Relaxed crystal structures

PbGa3O6 (R-3), relaxed in r2SCAN:
{"group": "R-3", "cell": {"a": 8.494, "c": 11.415}, "sites": [["Ga", "18f", 0.0335, 0.2481, 0.2243], ["Pb", "3a", 0, 0, 0], ["Pb", "3b", 0, 0, 0.5], ["O", "18f", 0.0141, 0.2007, 0.8485], ["O", "18f", 0.0282, 0.212, 0.387]]}

PbIn3O6 (R-3), relaxed in r2SCAN:
{"group": "R-3", "cell": {"a": 9.43, "c": 10.897}, "sites": [["In", "18f", 0.0398, 0.2663, 0.2086], ["Pb", "3a", 0, 0, 0], ["Pb", "3b", 0, 0, 0.5], ["O", "18f", 0.0308, 0.186, 0.8691], ["O", "18f", 0.0223, 0.2409, 0.4004]]}

In3SiO6 (R-3), relaxed in r2SCAN:
{"group": "R-3", "cell": {"a": 8.843, "c": 10.618}, "sites": [["In", "18f", 0.0396, 0.2632, 0.2109], ["Si", "3a", 0, 0, 0], ["Si", "3b", 0, 0, 0.5], ["O", "18f", 0.0277, 0.1767, 0.8966], ["O", "18f", 0.031, 0.1878, 0.4069]]}

In3HfO6 (R-3), relaxed in r2SCAN:
{"group": "R-3", "cell": {"a": 9.26, "c": 10.983}, "sites": [["In", "18f", 0.0389, 0.2653, 0.211], ["Hf", "3a", 0, 0, 0], ["Hf", "3b", 0, 0, 0.5], ["O", "18f", 0.024, 0.186, 0.8795], ["O", "18f", 0.0296, 0.2078, 0.402]]}

In3GeO6 (R-3), relaxed in r2SCAN:
{"group": "R-3", "cell": {"a": 8.997, "c": 10.774}, "sites": [["In", "18f", 0.0406, 0.2643, 0.2102], ["Ge", "3a", 0, 0, 0], ["Ge", "3b", 0, 0, 0.5], ["O", "18f", 0.0269, 0.1808, 0.8886], ["O", "18f", 0.0282, 0.1976, 0.4056]]}

Ga3SiO6 (R-3), relaxed in r2SCAN:
{"group": "R-3", "cell": {"a": 8.349, "c": 10.004}, "sites": [["Ga", "18f", 0.0377, 0.2577, 0.2171], ["Si", "3a", 0, 0, 0], ["Si", "3b", 0, 0, 0.5], ["O", "18f", 0.0214, 0.1814, 0.8886], ["O", "18f", 0.0514, 0.1974, 0.4009]]}
